Relaxed surfaces of ZnFe2O4 (R-3)

Miller indices refer to the conventional cell with roughly a = 14.3 Å, c = 9.6 Å. A slab's termination, or an adsorbate's site, needn't be the most stable one. Unless it was free, the lattice is the bulk crystal's, which may come from another functional.

A (10-10) slab (36 Fe, 72 O and 18 Zn atoms), relaxed in r2SCAN+U with the first 54 atoms held:
126
Lattice="9.6019 0 0 0 14.3592 0 0 0 26.6269" pbc="T T F"
Zn 2.4 10.077 10.953
Fe 5.601 10.098 10.971
Fe 8.802 10.103 10.98
O 4.001 2.418 11.215
O 7.202 2.358 11.232
O 2.4 12.001 11.25
O 8.802 11.956 11.206
O 0.8 2.403 11.276
O 5.601 11.941 11.267
Fe 0.8 4.257 11.502
Fe 4 4.261 11.51
Zn 7.201 4.282 11.529
O 2.398 4.788 12.327
O 5.548 4.817 12.403
O 8.856 4.81 12.407
Fe 0.8 1.226 12.724
Zn 4.001 1.199 12.733
Fe 7.201 1.235 12.724
O 5.548 9.367 12.706
O 8.856 9.374 12.71
O 2.348 0.175 12.759
O 5.656 0.175 12.751
O 8.8 0.255 12.772
O 2.398 9.316 12.769
Fe 2.401 12.667 12.993
Fe 5.601 12.671 12.985
Zn 8.802 12.661 13.021
Fe 0.8 8.867 13.642
Fe 4 8.872 13.634
Zn 7.201 8.878 13.606
Fe 8.802 5.944 13.903
Zn 2.4 5.981 13.894
Fe 5.601 5.954 13.903
O 7.203 6.924 13.855
O 0.746 7.005 13.876
O 4.054 7.005 13.868
O 0.853 12.172 13.921
O 4.003 12.223 13.858
O 7.147 12.164 13.917
O 0.853 2.363 14.224
O 7.147 2.369 14.22
O 4.003 2.391 14.3
Fe 2.401 2.919 15.117
Fe 5.601 2.923 15.125
Zn 8.802 2.897 15.098
O 2.4 4.761 15.412
O 5.601 4.777 15.351
O 8.802 4.821 15.395
O 4.001 9.538 15.377
O 0.8 9.598 15.36
O 7.202 9.582 15.421
Fe 7.201 11.436 15.647
Fe 0.8 11.441 15.655
Zn 4.001 11.462 15.674
O 0.796 8.747 7.319
O 7.146 8.89 7.262
O 3.97 8.791 7.358
O 8.813 5.971 7.541
Zn 7.234 7.096 7.459
O 5.587 6 7.556
O 2.426 6.085 7.638
Fe 0.783 7.041 7.604
Fe 4.027 7.056 7.599
Zn 0.789 10.376 8.301
Fe 3.995 10.369 8.313
Fe 7.208 10.368 8.27
O 5.58 11.404 8.392
O 2.465 11.501 8.424
O 8.734 11.52 8.409
O 2.454 2.487 8.69
O 5.614 2.526 8.738
O 8.762 2.546 8.681
Zn 2.403 4.424 8.735
Fe 5.607 4.496 8.746
Fe 8.795 4.475 8.737
Zn 0.809 1.662 9.397
Fe 3.973 1.703 9.462
Fe 7.212 1.718 9.459
O 0.798 14.021 9.497
O 3.939 14.153 9.506
O 7.254 14.167 9.489
O 7.2 4.833 9.644
Fe 2.406 12.983 9.635
Zn 5.598 13.027 9.603
Fe 8.785 12.994 9.626
O 0.735 4.863 9.712
O 4.078 4.876 9.722
O 0.743 9.595 10.112
O 4.037 9.582 10.063
O 7.184 9.644 10.101
O 5.658 11.944 16.515
O 8.819 11.895 16.526
O 2.365 11.957 16.564
O 2.323 2.303 16.905
O 5.666 2.316 16.914
O 8.802 2.346 16.983
Zn 0.803 8.511 17.023
Fe 7.218 8.545 17.001
Fe 3.995 8.556 16.992
O 2.462 7.385 17.121
O 8.749 7.371 17.138
O 5.603 7.518 17.13
Fe 2.428 5.476 17.165
Zn 5.592 5.518 17.23
Fe 8.791 5.462 17.168
Fe 0.793 2.684 17.881
Fe 7.207 2.704 17.89
Zn 3.998 2.755 17.892
O 7.241 4.633 17.946
O 0.787 4.653 17.889
O 3.947 4.692 17.937
O 3.936 10.038 18.203
O 7.269 10.019 18.217
O 0.821 10.135 18.235
Fe 2.406 11.169 18.314
Zn 5.613 11.163 18.326
Fe 8.795 11.17 18.357
Fe 2.375 0.123 19.027
Fe 5.618 0.137 19.021
O 3.975 1.094 18.988
O 0.815 1.179 19.071
O 7.19 1.208 19.086
Zn 8.769 0.084 19.168
O 2.429 12.747 19.269
O 5.604 12.791 19.308
O 8.855 12.648 19.365

A (2-1-13) slab (48 Fe, 96 O and 24 Zn atoms), relaxed in r2SCAN+U with the first 66 atoms held:
168
Lattice="8.8866 0 0 -2.7142 21.9995 0 0 0 25.6072" pbc="T T F"
O 5.033 1.426 11.101
Fe -0.215 2.896 11.111
O 2.585 6.089 11.095
Zn 4.831 10.233 11.099
O -1.297 13.364 11.113
O 6.185 16.001 11.058
Fe 0.93 17.559 11.114
O 3.779 20.708 11.088
O 1.196 8.69 11.159
Zn 6.768 5.582 11.302
Fe 2.926 12.888 11.298
Fe -0.948 20.226 11.301
Zn 2.863 4.183 11.381
Fe -1.022 11.538 11.383
Fe 3.99 18.877 11.385
O 8.434 1.075 11.525
O 7.045 3.676 11.589
Fe 0.959 6.868 11.573
O 4.598 8.338 11.583
O 3.138 11.056 11.596
Fe 5.986 14.206 11.57
O 0.731 15.763 11.626
O -0.673 18.4 11.571
Zn 2.086 21.531 11.585
O 2.357 18.28 12.094
O 1.169 3.572 12.179
O 6.266 10.96 12.192
Fe 5.653 2.686 12.344
Fe 1.787 10.01 12.346
Zn -2.089 17.317 12.355
O 0.368 11.223 12.595
O 4.278 3.916 12.691
O 5.335 18.599 12.663
O 2.639 13.789 12.917
O -1.133 21.106 12.944
O 6.548 6.483 13.012
Zn 0.119 0.388 13.252
Fe 5.13 7.696 13.261
Fe 1.263 15.02 13.263
O 0.651 6.746 13.415
O 5.748 14.134 13.429
O 1.846 21.425 13.513
O 6.185 1.943 13.982
Fe 0.93 3.5 14.037
O 3.779 6.65 14.012
O 2.319 9.367 14.024
Fe 5.958 10.837 14.034
O -0.129 14.03 14.018
Zn 2.117 18.174 14.023
O 4.875 21.305 14.036
O -1.518 16.631 14.082
Fe 7.939 6.167 14.224
Zn 4.054 13.523 14.226
Fe 0.212 20.829 14.222
Fe 3.99 4.818 14.309
Zn 0.148 12.124 14.305
Fe 5.15 19.479 14.307
O 5.72 9.016 14.448
Fe 5.986 0.147 14.493
O 0.731 1.704 14.549
O 8.214 4.341 14.494
Zn 2.086 7.473 14.508
O 4.331 11.617 14.513
Fe -1.755 14.809 14.497
O 1.883 16.279 14.506
O 0.423 18.997 14.519
O 5.388 20.222 7.107
O 0.214 13.04 7.469
Fe 4.028 21.185 7.615
O 3.318 5.025 7.806
O 6.69 5.651 7.816
Zn 2.436 6.739 7.919
O 3.422 11.974 7.976
O 6.543 12.165 7.97
Fe -1.36 13.827 7.954
O -0.261 19.337 7.962
O 2.572 20.112 8.027
O 0.803 5.825 8.094
O -1.055 8.549 8.335
O 5.735 14.785 8.312
Zn -2.17 19.611 8.266
O 3.714 0.516 8.377
Fe 5.155 4.904 8.427
Fe 3.468 10.073 8.437
Fe 1.534 12.224 8.389
Fe -0.349 17.347 8.388
O 1.63 10.285 8.495
Fe 6.879 10.374 8.495
O -2.163 17.643 8.532
O 5.514 3.041 8.574
Fe 1.691 4.183 8.621
Fe 7.997 6.649 8.586
Zn 4.852 13.063 8.618
Fe 0.839 20.717 8.624
Zn 7.292 2.542 8.684
O 3.412 8.089 8.706
O -0.491 15.445 8.679
O 7.239 0.575 8.752
Zn 2.878 18.429 8.766
O 0.081 3.205 9.224
O 5.175 10.093 9.219
Fe 5.611 16.4 9.317
O 1.296 17.518 9.29
Fe 4.221 1.906 9.421
Zn 0.4 9.192 9.469
O 2.831 3.174 9.739
O -0.762 10.757 9.792
O 4.26 17.764 9.823
O 1.565 13.155 10.043
O 5.191 5.766 10.13
O -2.317 20.562 10.053
Fe 3.964 7.149 10.324
Zn 0.155 14.501 10.277
Fe 5.156 21.752 10.35
O -0.534 6.387 10.488
O 0.712 20.65 10.528
O 4.594 13.384 10.615
O 2.323 4.321 14.992
O 7.45 11.319 15.119
O 3.49 19.055 15.079
Zn 6.762 3.205 15.33
Fe 2.953 10.556 15.283
Fe -0.953 17.953 15.257
O 1.725 11.94 15.477
O 5.351 4.551 15.564
O 6.519 19.143 15.555
O 7.678 6.948 15.816
O -0.058 21.942 15.784
O 4.085 14.532 15.869
Zn 6.516 8.513 16.138
Fe 2.695 15.8 16.186
O 5.621 0.187 16.317
Fe 1.305 1.305 16.291
O 1.741 7.613 16.388
O 6.834 14.501 16.383
Zn 1.325 21.276 16.841
O 7.407 2.26 16.929
O 3.504 9.616 16.901
Zn -0.376 15.165 16.923
O -0.323 17.131 16.855
Zn 2.064 4.643 16.989
Fe -1.081 11.056 17.02
Fe 5.225 13.522 16.986
O 1.402 14.664 17.033
Fe 3.362 18.988 16.984
O 0.192 0.062 17.075
Fe 0.037 7.331 17.112
O 5.286 7.42 17.113
Fe 7.265 0.359 17.219
Fe 5.382 5.482 17.218
Fe 3.448 7.632 17.171
Fe 1.761 12.802 17.18
O 3.201 17.189 17.231
O 1.181 2.921 17.295
O -0.916 9.157 17.272
Zn 6.372 20.094 17.342
O 6.113 11.881 17.513
O 0.373 5.54 17.637
O 3.495 5.732 17.63
O 1.629 19.593 17.58
O 4.462 20.368 17.645
Fe 8.277 3.879 17.653
Zn 4.481 10.967 17.688
O 0.226 12.054 17.791
O 3.598 12.681 17.801
Fe 0.173 18.52 17.992
O 6.703 4.665 18.138
O -1.187 19.483 18.502

A (10-11) slab (24 Fe, 48 O and 12 Zn atoms), relaxed in r2SCAN+U with the first 32 atoms held:
84
Lattice="8.8866 0 0 -2.7142 8.462 0 0 0 28.7828" pbc="T T F"
Fe 0.558 7.987 11.384
Fe 6.385 6.657 11.585
Fe 2.436 5.42 12.131
Zn -0.598 4.097 12.315
O 6.596 5.041 12.497
Fe 7.435 0.874 12.692
O 6.097 8.062 12.792
O 4.655 2.669 12.904
O 0.837 5.157 13.09
O 3.033 0.1 13.154
O 8.056 2.486 13.424
O 3.826 5.543 13.377
Fe 5.245 4.318 13.563
O 6.044 0.206 13.743
Fe 4.417 1.103 13.922
Zn -1.374 8.264 14.113
Zn 3.607 6.979 14.67
Fe 0.529 5.678 14.86
O -1.097 6.575 15.04
Fe -0.299 2.463 15.22
O 1.12 1.238 15.405
O 5.777 4.295 15.359
O 1.913 6.681 15.629
O 4.109 1.624 15.693
O 0.292 4.112 15.878
O 5.022 7.181 15.991
Fe 6.397 5.907 16.091
O 7.237 1.74 16.286
Zn 5.544 2.684 16.468
Fe 2.51 1.361 16.652
Fe 7.448 0.124 17.198
Fe 1.674 7.256 17.399
O 3.943 1.385 7.258
O 3.791 5.251 7.874
Fe 2.431 6.375 8.016
Zn -0.037 0.905 8.134
O 7.276 1.847 8.082
O -1.373 8.113 8.125
Fe 5.411 1.423 8.252
Fe 2.606 1.059 8.45
O 1.33 2.415 8.447
O 0.894 5.573 8.583
O 2.907 8.036 8.576
O 6.877 4.763 8.836
Zn -0.935 6.349 8.877
Fe 5.052 4.93 9.136
Fe 1.275 3.928 9.499
O 5.19 2.977 9.592
Fe 7.167 2.927 9.68
O 3.329 0.987 10.22
O 5 6.418 10.339
Zn 3.706 7.89 10.363
O -0.199 3.534 10.552
O 2.69 4.125 10.768
O -0.841 6.915 10.796
O 7.003 1.199 10.883
Zn 3.947 2.623 11.085
O 2.188 7.066 11.284
O 0.044 8.177 17.499
Zn 1 4.158 17.698
O 6.83 5.582 17.9
O 2.257 2.656 18.015
O 3.073 8.327 17.987
O 5.147 3.245 18.231
O -0.054 0.364 18.444
Zn -1.474 7.353 18.419
O 1.617 5.793 18.563
Fe 6.666 3.854 19.103
O -0.243 3.804 19.19
Fe 3.672 2.852 19.284
Fe -0.104 1.851 19.646
Zn 5.883 0.432 19.906
O 6.958 2.017 19.948
O 4.054 1.208 20.2
O -0.676 7.206 20.207
O 3.618 4.366 20.336
Fe 2.341 5.722 20.332
Fe -0.463 5.357 20.53
Zn 4.985 5.875 20.648
O 6.558 4.932 20.701
O 3.607 7.129 20.657
Fe 2.517 0.406 20.766
O 1.16 1.533 20.906
O 1.005 5.397 21.524

A (11-20) slab (24 Fe, 48 O and 12 Zn atoms), relaxed in r2SCAN+U:
84
Lattice="8.8866 0 0 3.4582 8.9575 0 0 0 27.1655" pbc="T T F"
O 9.101 8.932 7.301
O 4.91 7.614 7.442
Zn 4.643 1.471 7.499
O 2.703 1.677 7.491
O 3.64 4.557 7.518
O 7.567 6.13 7.745
Zn 3.481 6.428 7.659
O 6.029 2.834 7.915
Fe 1.483 0.391 8.171
Fe 2.398 3.36 8.258
O 8.598 0.913 8.365
O 9.526 3.92 8.35
O 10.703 6.879 8.379
Zn 7.902 2.77 8.486
Fe 9.151 5.793 8.529
Fe 10.436 8.775 8.478
Fe 6.282 6.965 8.669
Fe 5.024 4.076 8.81
O 6.081 8.637 9.63
O 5.329 5.687 9.704
O 3.657 3.123 9.763
O 6.348 0.214 10.235
O 8.569 6.08 10.318
O 7.367 3.192 10.373
Zn 9.076 7.695 11.245
Fe 6.715 1.699 11.299
Fe 7.889 4.692 11.362
Fe 5.961 8.86 11.517
Fe 3.591 2.923 11.644
Zn 4.812 5.876 11.617
O 2.232 1.694 12.037
O 4.547 7.752 12.069
O 3.379 4.692 12.229
O 5.217 2.263 12.278
O 7.539 8.257 12.311
O 6.463 5.24 12.434
O 8.063 1.146 12.483
O 9.301 4.204 12.512
O 10.474 7.118 12.506
Fe 11.855 8.311 12.92
Zn 9.513 2.332 12.993
Fe 10.693 5.339 13.041
Zn 5.548 2.186 14.209
Fe 7.827 8.136 14.16
Fe 6.665 5.164 14.282
O 5.761 0.313 14.689
O 6.998 3.371 14.718
O 8.046 6.357 14.696
O 12.057 8.235 14.768
O 0.958 2.254 14.924
O 2.093 5.217 14.891
O 6.254 8.782 14.973
O 5.087 5.722 15.132
O 3.942 2.823 15.165
Fe 2.584 1.594 15.558
Zn 4.821 7.599 15.586
Fe 3.672 4.615 15.685
Fe 10.631 8.783 15.84
Fe 8.347 2.818 15.903
Zn 9.444 5.78 15.957
O 7.695 1.325 16.829
O 9.95 7.395 16.883
O 8.714 4.303 16.966
O 2.518 1.395 17.438
O 4.305 7.788 17.499
O 3.553 4.839 17.571
Fe 1.151 0.442 18.392
Fe 3.351 6.511 18.533
Zn 7.159 1.747 18.716
Fe 8.083 4.701 18.723
Fe 9.368 7.682 18.672
O 6.464 3.605 18.837
O 7.815 6.598 18.819
O 5.536 0.598 18.851
Fe 3.777 1.158 18.944
Fe 4.692 4.127 19.03
O 9.033 1.685 19.286
Zn 6.15 7.048 19.541
O 10.953 7.349 19.456
O 3.472 2.841 19.71
Zn 1.532 3.049 19.701
O 5.993 8.919 19.685
O 4.723 5.861 19.76
O 9.421 4.548 19.897

A (02-21) slab (24 Fe, 48 O and 12 Zn atoms), relaxed in r2SCAN+U:
84
Lattice="10.474 0 0 -0.6313 10.455 0 0 0 24.4586" pbc="T T F"
O 6.417 2.019 6.978
Zn 7.953 2.814 7.249
O 9.573 3.465 7.43
O -0.313 6.564 7.702
O -0.155 9.751 7.699
O 3.703 0.034 7.921
Fe 4.93 1.659 7.941
Zn 1.901 0.569 7.983
O 3.631 2.92 8.014
O 6.837 9.752 8.168
O 6.869 6.474 8.267
Zn 5.999 8.06 8.257
Fe -0.261 4.868 8.365
Fe 8.652 9.895 8.493
Fe 0.14 8.038 8.562
O 1.313 1.818 9.268
O 1.411 4.801 9.316
Fe 2.521 3.293 9.37
O 1.773 8.054 9.445
O 8.928 1.035 9.51
Fe 3.118 9.379 9.452
O 5.646 1.321 9.708
Fe 7.889 6.558 9.735
O 8.961 8.317 9.711
O 4.739 8.475 9.652
Fe 7.153 0.326 9.802
O 9.023 5.066 9.956
Zn 1.95 6.348 10.381
Fe -0.016 1.559 10.523
O 3.44 3.148 11.041
O 2.74 10.393 10.97
O 3.681 6.145 11.241
Fe 5.008 7.458 11.221
Zn 4.474 1.54 11.265
O 6.751 6.724 11.278
O 6.931 9.906 11.414
O -0.304 10.444 11.493
Fe 9.914 4.743 11.552
Zn 8.711 9.112 11.58
O 0.147 3.01 11.688
O 0.541 6.244 11.762
Fe 3.831 4.554 12.204
Fe 1.4 10.234 12.256
O 4.689 8.543 12.698
O 5.715 1.322 12.772
Zn 6.993 5.675 12.88
Fe 5.79 10.044 12.908
O 5.535 4.343 12.967
O 8.773 4.881 13.047
Zn 1.388 2.793 13.195
Fe 0.222 7.33 13.239
O 8.953 8.063 13.183
O 1.549 8.642 13.219
O 2.42 1.184 13.421
O 2.492 4.394 13.491
Fe 5.878 2.773 13.936
Zn 3.28 8.44 14.079
O 6.681 9.721 14.505
Fe 9.182 4.006 14.658
O 6.743 6.47 14.749
Fe 7.814 8.229 14.726
O 0.218 3.013 14.752
O 0.491 6.312 14.808
O 7.409 3.297 14.95
Fe 2.112 5.408 15.009
O 3.458 6.733 15.015
Fe 3.34 1.04 15.09
O 3.818 9.986 15.145
O 4.549 2.515 15.191
Fe 5.091 6.748 15.898
Fe 7.052 4.891 15.966
Fe 5.491 9.919 16.096
Zn 9.704 6.728 16.202
O 8.835 8.314 16.194
O 8.868 5.035 16.292
O 2.233 1.415 16.449
Fe 0.932 2.674 16.519
Zn 3.96 3.763 16.477
O 2.159 4.3 16.541
O 5.385 5.036 16.761
O 5.543 8.223 16.758
O 6.761 0.866 17.031
Zn 8.381 1.518 17.21
O 9.918 2.313 17.48

A (01-12) slab (36 Fe, 72 O and 18 Zn atoms), relaxed in r2SCAN+U with the first 52 atoms held:
126
Lattice="8.8866 0 0 0 14.3592 0 0 0 28.3069" pbc="T T F"
O 5.353 4.81 11.549
O 5.033 0.255 11.733
Zn 0.625 8.379 11.717
O 5.071 9.374 11.658
Zn 4.8 12.661 11.821
Fe 8.672 1.693 12.042
O 8.462 5.043 12.12
Fe 3.977 5.944 12.138
O 8.434 14.184 12.076
O 8.049 9.571 12.279
Zn 2.863 2.897 12.569
O 7.045 2.358 12.669
O 2.585 4.821 12.676
Zn 6.768 4.282 12.776
O 1.581 11.968 13.065
Fe 5.653 1.235 13.207
O 1.169 2.136 13.225
Fe 0.959 5.487 13.303
O 1.196 7.355 13.268
Zn 4.831 8.878 13.524
O 4.598 6.924 13.612
Zn 0.119 13.16 13.628
O 4.56 12.164 13.687
O 4.278 2.369 13.796
Fe 7.865 10.098 14.068
O 3.138 9.582 14.178
O 7.589 11.941 14.175
Fe 2.926 11.436 14.26
O 6.548 4.817 14.633
O 6.185 0.175 14.658
Fe 1.787 8.406 14.7
O 6.266 9.367 14.742
Fe 5.986 12.671 14.793
Fe 0.93 1.688 15.03
O 0.651 4.992 15.081
Fe 5.13 5.954 15.124
O 0.368 9.542 15.191
O 0.731 14.185 15.165
O 8.214 2.418 15.649
Fe 3.99 2.923 15.564
O 3.779 4.777 15.646
Fe 7.939 4.261 15.756
O 2.639 11.99 16.027
O 2.357 2.195 16.136
Zn 6.798 1.199 16.196
O 2.319 7.435 16.212
Zn 2.086 5.481 16.299
Fe 5.958 8.872 16.52
O 5.72 7.005 16.555
O 5.748 12.223 16.599
Fe 1.263 13.124 16.617
O 5.335 2.391 16.758
O 8.099 12.821 7.06
O 0.371 9.927 7.849
O 2.405 11.545 7.893
Fe 6.636 13.356 7.855
O 5.326 12.044 8.028
Fe 2.245 9.624 8.086
Zn 0.467 11.881 8.06
O 1.623 7.793 8.288
Zn 5.615 10.257 8.449
O 3.938 0.046 8.795
Fe 8.67 8.454 8.797
O 3.992 9.313 8.768
Fe 3.645 12.613 8.788
O 3.459 4.551 9.092
Zn 2.42 6.251 9.133
O 6.846 5.106 9.24
O 7.017 9.391 9.315
O 7.144 14.346 9.346
O 0.952 4.951 9.524
Zn 7.429 1.94 9.572
O 5.655 2.461 9.55
Fe 5.267 4.324 9.705
Fe 1.928 3.425 9.757
O 0.391 12.157 10.084
Fe 4.417 1.146 10.16
O 0.223 2.323 10.276
Fe 8.256 5.551 10.297
O 8.617 7.404 10.323
Fe 3.645 8.847 10.57
O 3.397 12.115 10.609
O 3.024 2.294 10.749
Fe 7.809 13.16 10.662
O 3.354 7.035 10.752
O 1.922 9.632 10.87
Fe 6.725 10.035 11.073
O 6.474 11.904 11.065
Fe 1.732 11.505 11.221
Zn 0.139 10.102 17.064
Zn 3.996 11.575 17.336
O 8.762 12.042 17.339
O 4.448 9.615 17.372
O 7.722 4.835 17.52
Fe 2.985 8.441 17.638
O 7.418 0.198 17.744
O 7.406 9.228 17.691
Fe 7.055 12.722 17.807
Zn 2.618 1.621 18.034
O 2.039 14.059 17.988
O 1.724 9.7 18.099
O 1.643 4.867 18.2
Zn 6.27 6.001 18.181
O 0.845 2.221 18.588
Fe 5.461 2.798 18.631
Fe 8.87 3.834 18.573
O 4.905 4.651 18.708
Fe 3.263 5.363 18.907
O 3.404 7.182 18.997
Fe 8.361 1.06 19.133
O 4.003 1.935 19.235
O 3.698 12.19 19.207
O 7.3 2.673 19.312
O 6.373 7.192 19.647
Fe 7.508 8.722 19.556
O 6.564 12.257 19.584
Fe 2.033 13.125 19.587
Fe 1.705 9.833 20.004
Fe 4.978 11.052 20.03
Zn 4.791 8.213 20.077
O 0.332 14.084 20.154
O 0.258 8.797 20.329
O 1.152 11.616 20.338
Zn 8.3 12.336 20.257
O 6.196 9.75 20.427
O 3.572 9.672 20.472

A (0001) slab (48 Fe, 96 O and 24 Zn atoms), relaxed in r2SCAN+U:
168
Lattice="14.3592 0 0 7.1796 12.4354 0 0 0 25.4512" pbc="T T F"
O 16.256 3.439 6.98
O 9.209 9.074 6.98
O 17.613 12.359 6.98
O 13.738 1.696 7.194
O 20.38 11.049 7.194
O 8.959 12.125 7.194
Fe 12.323 0.274 7.323
Fe 1.256 1.626 7.323
O 9.48 2.602 7.329
O 4.693 2.924 7.329
O 7.366 6.909 7.329
Fe 7.96 10.535 7.323
Zn 15.385 5.032 7.446
O 16.979 6.153 7.392
O 11.198 7.09 7.392
Zn 11.024 9.031 7.446
Zn 16.668 10.808 7.446
O 14.9 11.628 7.392
Fe 8.761 0.967 7.523
Fe 3.637 4.365 7.523
Fe 9.141 7.103 7.523
O 4.879 0.091 8.531
O 11.841 4.18 8.531
O 4.819 8.165 8.531
Fe 5.493 1.903 8.598
Fe 9.965 3.806 8.598
Fe 12.28 6.003 8.552
Fe 6.081 6.727 8.598
Fe 17.379 7.633 8.552
Fe 13.418 11.234 8.552
O 7.338 1.532 8.712
O 4.837 5.314 8.712
O 9.364 5.589 8.712
O 14.223 5.771 8.699
O 16.609 9.432 8.699
O 12.245 9.668 8.699
Zn 13.031 2.683 8.8
Zn 19.879 9.944 8.8
Zn 10.167 12.244 8.8
O 12.039 0.983 9.027
O 2.012 1.518 9.027
O 7.488 9.934 9.027
O 16.645 4.256 10.078
O 9.722 8.327 10.078
O 16.71 12.287 10.078
Fe 15.438 5.719 10.23
O 12.159 6.856 10.234
O 16.702 7.102 10.234
Fe 11.593 8.642 10.23
Fe 16.047 10.51 10.23
O 14.217 10.913 10.234
Zn 8.379 1.476 10.339
O 4.981 2.608 10.294
O 9.61 3.01 10.294
Zn 4.269 4.441 10.339
Zn 8.891 6.518 10.339
O 6.948 6.818 10.294
Fe 11.364 0.132 10.483
Fe 1.612 2.527 10.483
O 14.099 2.772 10.458
Fe 8.563 9.776 10.483
O 19.268 10.824 10.458
O 9.71 11.274 10.458
Fe 5.495 1.749 11.86
Fe 10.097 3.884 11.86
O 14.618 5.738 11.901
Zn 12.652 5.921 11.853
Fe 5.946 6.802 11.86
Zn 17.265 7.996 11.853
O 12.019 9.343 11.901
O 16.441 9.79 11.901
Zn 13.161 10.954 11.853
O 4.761 0.033 12.012
O 11.974 1.091 11.977
O 2.138 1.52 11.977
O 7.347 1.48 11.956
Fe 13.076 2.619 12.022
O 11.95 4.107 12.012
O 4.788 5.333 11.956
O 9.404 5.623 11.956
O 4.828 8.295 12.012
O 7.427 9.824 11.977
Fe 19.912 10.014 12.022
Fe 10.09 12.237 12.022
O 4.97 2.697 13.384
O 9.538 2.956 13.384
O 7.03 6.782 13.384
Fe 8.417 1.453 13.491
O 16.733 4.189 13.452
Fe 4.229 4.419 13.491
Fe 15.609 5.677 13.506
Fe 8.892 6.563 13.491
O 12.178 6.762 13.546
O 16.774 7.166 13.546
O 9.62 8.285 13.452
Fe 11.471 8.515 13.506
Fe 15.998 10.679 13.506
O 14.126 10.943 13.546
O 16.724 12.397 13.452
O 14.052 2.631 13.638
O 19.414 10.854 13.638
O 9.611 11.386 13.638
Zn 11.462 0.239 13.652
Zn 1.655 2.389 13.652
Zn 8.421 9.807 13.652
Zn 5.506 1.882 15.022
Zn 9.976 3.827 15.022
Fe 12.701 5.756 15.047
Zn 6.056 6.726 15.022
Fe 17.383 8.121 15.047
Fe 12.994 10.993 15.047
O 7.417 1.481 15.052
O 4.754 5.272 15.052
O 14.571 5.491 15.058
O 9.368 5.683 15.052
O 11.829 9.506 15.058
O 16.677 9.874 15.058
O 12.018 1.19 15.228
O 2.201 1.432 15.228
O 7.319 9.813 15.228
Fe 13.24 2.599 15.318
Fe 19.847 10.166 15.318
Fe 9.99 12.105 15.318
O 4.7 0.049 15.584
O 11.967 4.045 15.584
O 4.872 8.341 15.584
O 12.391 6.812 16.48
O 16.623 7.325 16.48
O 14.063 10.734 16.48
O 4.928 2.721 16.651
O 9.539 2.907 16.651
Zn 15.647 5.622 16.725
O 7.072 6.807 16.651
Zn 11.405 8.509 16.725
Zn 16.026 10.74 16.725
Fe 8.273 1.518 16.769
O 14.501 2.502 16.796
Fe 4.358 4.511 16.769
Fe 8.908 6.406 16.769
O 9.275 11.062 16.796
O 19.301 11.307 16.796
O 9.539 0.09 16.906
Fe 11.327 0.655 16.905
Fe 2.084 2.298 16.905
O 2.488 4.129 16.906
O 9.511 8.216 16.906
Fe 8.128 9.482 16.905
Fe 5.156 1.039 17.641
Fe 10.881 3.946 17.641
Fe 5.502 7.451 17.641
O 6.918 1.269 17.932
O 9.801 5.356 17.932
O 4.82 5.809 17.932
O 3.134 1.162 18.024
O 11.786 2.134 18.024
O 6.618 9.14 18.024
Zn 13.404 3.21 18.135
Zn 19.236 10.003 18.135
Zn 10.438 11.658 18.135
Fe 13.125 6.659 18.202
Fe 16.39 8.037 18.202
Fe 13.563 10.175 18.202
O 14.998 6.603 18.348
O 12.578 8.58 18.348
O 15.501 9.688 18.348
O 12.557 4.838 18.49
O 18.25 8.456 18.49
O 12.27 11.577 18.49

A (10-11) slab (24 Fe, 48 O and 12 Zn atoms), relaxed in r2SCAN+U with the first 40 atoms held:
84
Lattice="8.8866 0 0 -2.7142 8.462 0 0 0 29.8971" pbc="T T F"
O 5.335 7.747 11.449
O 0.731 4.727 11.456
Zn 6.798 6.438 11.603
O 7.589 2.299 11.803
Fe 5.986 3.246 11.941
Fe 2.926 1.916 12.142
Fe 7.865 0.679 12.688
Zn 2.117 7.818 12.872
O 3.138 0.3 13.054
Fe 1.263 4.595 13.249
O 2.639 3.321 13.349
O -1.518 6.39 13.462
O 6.266 0.416 13.647
O 5.748 3.821 13.711
O 0.368 0.801 13.935
O 1.883 6.207 13.981
Fe -0.927 8.039 14.12
O -0.129 3.927 14.3
Fe 7.131 4.824 14.48
Zn 4.054 3.523 14.67
Zn 0.148 2.238 15.227
Fe 5.958 0.937 15.417
O 4.331 1.834 15.597
Fe 2.415 6.184 15.777
O -0.395 8.016 15.916
O 3.834 4.959 15.962
O 7.341 1.94 16.186
O 6.823 5.345 16.25
O 3.006 7.833 16.435
O 1.564 2.44 16.548
Fe 2.939 1.166 16.648
O 1.065 5.461 16.843
Zn -0.629 6.405 17.025
Fe 5.224 5.082 17.209
Fe 1.276 3.845 17.755
Fe 7.103 2.515 17.956
O 5.499 3.462 18.094
Zn 3.577 7.785 18.294
O 3.471 1.034 18.441
O 5.039 6.476 18.448
O 7.06 5.487 7.779
Fe -0.141 4.804 8.048
Zn 6.167 7.129 8.142
O 0.122 0.494 8.299
O 5.865 2.825 8.387
O 3.224 0.766 8.619
Fe 7.49 1.687 8.554
O 1.205 5.736 8.649
O -0.307 3.185 8.896
O 4.691 6.111 8.944
Fe 5.812 4.579 8.995
O 6.402 0.457 9.354
Zn 4.705 1.533 9.374
Fe 1.714 0.474 9.494
Fe 3.981 7.316 10.213
O -0.818 7.171 10.293
Fe 0.855 6.285 10.366
Zn 0.177 3.041 10.794
O 6.308 4.707 10.807
O 1.534 1.687 10.931
O 2.354 7.115 11.096
O 4.548 2.266 11.241
O -0.346 3.495 18.656
O -0.866 7.109 18.801
O 2.669 4.074 18.966
O 6.781 1.054 19.091
Zn 4.025 2.72 19.103
Fe 0.633 7.938 19.531
O 2.306 7.052 19.604
Fe 6.393 6.908 19.684
Fe 2.489 5.287 20.403
Zn -0.501 4.229 20.523
O 6.688 5.305 20.543
Fe 7.277 1.183 20.902
O 4.509 2.577 21
O 5.684 8.113 20.953
O 2.998 0.026 21.248
Fe 5.6 4.076 21.343
O 0.979 4.996 21.278
O 7.224 2.938 21.51
O 4.081 5.269 21.598
Fe 4.344 0.958 21.848
Zn 4.208 7.096 21.755
O 6.03 0.276 22.118
